Relaxed point defects in Ba4BiInO8 (Cmmm)

Each is one defect in a periodic cell, named by the atoms that it adds and removes. Nearby atoms may have rearranged, and its site needn't be the most stable one. Unless it was free, the lattice is the bulk crystal's, which may come from another functional.

La in place of one Ba atom (Ba15Bi4In4LaO32, charge +1), loosely relaxed in r2SCAN:
56
Lattice="3.011 -6.6614 6.0256 3.011 -6.6614 -6.0256 12.0439 0 0" pbc="T T T"
O 4.491 -6.746 -4.554
O 7.552 -6.811 -4.549
O 13.609 -6.776 -4.514
O 10.535 -6.598 -4.543
O 6.118 -4.527 -3.211
O 12.458 -4.499 -3.202
La 2.811 -4.723 -3.11
Ba 9.07 -8.624 -3.005
Ba 15.079 -8.64 -3.01
In 12.04 -6.656 -3.019
In 5.996 -6.647 -3.009
Ba 8.92 -4.71 -3.039
O 11.977 -8.786 -2.879
O 5.918 -8.777 -2.828
O 4.364 -6.302 -1.603
O 10.517 -6.453 -1.499
O 13.595 -6.474 -1.526
O 7.507 -6.593 -1.448
O 9.087 -8.781 -0.173
O 15.089 -8.748 -0.213
Ba 6.018 -8.606 -0.053
Ba 12.023 -8.584 -0.076
O 12.027 -2.129 -0.136
Ba 9.052 -11.409 0.024
Ba 15.051 -11.379 0.001
Bi 9.028 -6.665 -0.006
Bi 3.011 -6.634 -0.024
O 6.12 -2.131 -0.048
Ba 2.998 -1.94 -0.027
Ba 9.023 -1.926 -0.03
Bi 6.019 -0.014 0.002
Bi 12.047 -0.016 0.006
O 11.959 -11.21 0.051
Ba 6.03 -4.733 0.073
Ba 12.041 -4.73 0.084
O 2.962 -4.524 0.194
O 8.965 -4.549 0.16
O 6.02 -11.211 0.356
O 4.534 -6.786 1.426
O 13.572 -6.787 1.446
O 7.549 -6.846 1.493
O 10.521 -6.771 1.461
O 6.036 -4.564 2.898
O 12.048 -4.547 2.885
Ba 9.053 -8.637 3.035
Ba 15.037 -8.604 3.02
In 6.018 -6.727 3.002
In 12.045 -6.671 3.01
Ba 3.013 -4.702 2.975
Ba 8.986 -4.726 3.011
O 5.963 -9.03 3.113
O 12.104 -8.794 3.171
O 7.523 -6.716 4.544
O 4.482 -6.583 4.527
O 10.509 -6.578 4.551
O 13.575 -6.491 4.576

La in place of one Ba atom (Ba15Bi4In4LaO32, charge -1), relaxed in r2SCAN:
56
Lattice="3.011 -6.6614 6.0256 3.011 -6.6614 -6.0256 12.0439 0 0" pbc="T T T"
O 4.486 -6.851 -4.56
O 7.483 -6.808 -4.488
O 13.592 -6.835 -4.538
O 10.567 -6.598 -4.477
O 12.553 -4.476 -3.254
O 5.857 -4.495 -3.24
La 2.933 -4.691 -3.107
Ba 8.913 -4.719 -3.071
Ba 9.073 -8.6 -3.003
Ba 15.051 -8.636 -2.985
In 5.968 -6.672 -3.009
In 12.078 -6.647 -3.01
O 5.875 -8.839 -2.76
O 12.011 -8.808 -2.821
O 4.388 -6.376 -1.572
O 7.484 -6.536 -1.515
O 10.552 -6.382 -1.536
O 13.615 -6.449 -1.526
O 9.054 -8.852 -0.23
O 15.056 -8.774 -0.195
O 12.01 -2.157 -0.203
Ba 6.07 -8.623 -0.069
Ba 12.015 -8.561 -0.085
O 6.089 -2.228 -0.119
Ba 3.05 -1.943 -0.062
Bi 12.039 -13.318 0.002
Ba 9.052 -11.409 0.045
Ba 15.035 -11.386 0.042
Bi 3.013 -6.651 -0.018
Bi 9.03 -6.649 -0.005
Ba 8.996 -1.915 -0.044
Bi 12.043 -0.04 0.001
O 11.956 -11.076 0.137
Ba 6.036 -4.745 0.075
Ba 12.032 -4.724 0.097
O 3.003 -4.528 0.187
O 8.973 -4.458 0.223
O 6.055 -11.221 0.388
O 4.525 -6.861 1.443
O 7.5 -6.845 1.517
O 10.547 -6.814 1.516
O 13.579 -6.763 1.458
O 5.913 -4.496 2.84
O 12.046 -4.502 2.816
Ba 15.031 -8.644 3.026
In 5.997 -6.665 2.993
In 12.069 -6.671 3.009
Ba 3.041 -4.692 2.956
Ba 9.036 -4.723 3
Ba 9.006 -8.617 3.054
O 6.016 -9.101 3.168
O 12.196 -8.841 3.201
O 4.493 -6.604 4.525
O 7.477 -6.648 4.479
O 10.574 -6.559 4.503
O 13.585 -6.422 4.56

La in place of one Ba atom (Ba15Bi4In4LaO32, atomic moments summing to 0.9 μB), loosely relaxed in r2SCAN:
56
Lattice="3.011 -6.6614 6.0256 3.011 -6.6614 -6.0256 12.0439 0 0" pbc="T T T"
O 7.538 -6.807 -4.552
O 13.578 -6.77 -4.495
O 4.511 -6.744 -4.528
O 10.534 -6.616 -4.541
O 6.132 -4.507 -3.207
O 12.449 -4.478 -3.198
La 2.823 -4.703 -3.12
Ba 9.055 -8.622 -3.007
Ba 15.06 -8.616 -3.002
In 6.002 -6.651 -3.009
In 12.033 -6.663 -3.017
Ba 8.921 -4.705 -3.047
O 11.957 -8.805 -2.864
O 5.935 -8.806 -2.813
O 4.381 -6.323 -1.619
O 7.508 -6.575 -1.458
O 10.512 -6.457 -1.504
O 13.584 -6.479 -1.544
O 9.079 -8.783 -0.178
O 15.08 -8.786 -0.198
Ba 6.022 -8.603 -0.061
Ba 12.046 -8.58 -0.087
O 12.009 -2.178 -0.145
O 6.108 -2.137 -0.079
Ba 9.024 -11.4 0.039
Ba 15.054 -11.384 0.009
Bi 9.024 -6.66 -0.007
Bi 3.009 -6.635 -0.031
Ba 2.987 -1.932 -0.049
Ba 9.042 -1.919 -0.038
Bi 6.015 -0.006 -0.004
Bi 12.041 -0.015 -0.003
O 11.96 -11.188 0.072
Ba 6.017 -4.722 0.06
Ba 12.043 -4.734 0.078
O 8.97 -4.536 0.146
O 2.974 -4.493 0.179
O 6.011 -11.149 0.402
O 4.542 -6.795 1.447
O 7.537 -6.832 1.486
O 10.519 -6.786 1.459
O 13.559 -6.766 1.461
O 6.043 -4.519 2.865
O 12.004 -4.513 2.854
Ba 9.025 -8.639 3.032
Ba 15.03 -8.598 3.037
In 6.027 -6.692 2.993
In 12.035 -6.66 3
Ba 3.022 -4.704 2.954
Ba 9.007 -4.71 2.993
O 6.007 -9.067 3.125
O 12.087 -8.813 3.161
O 7.515 -6.676 4.536
O 4.516 -6.592 4.489
O 10.514 -6.573 4.541
O 13.542 -6.472 4.531
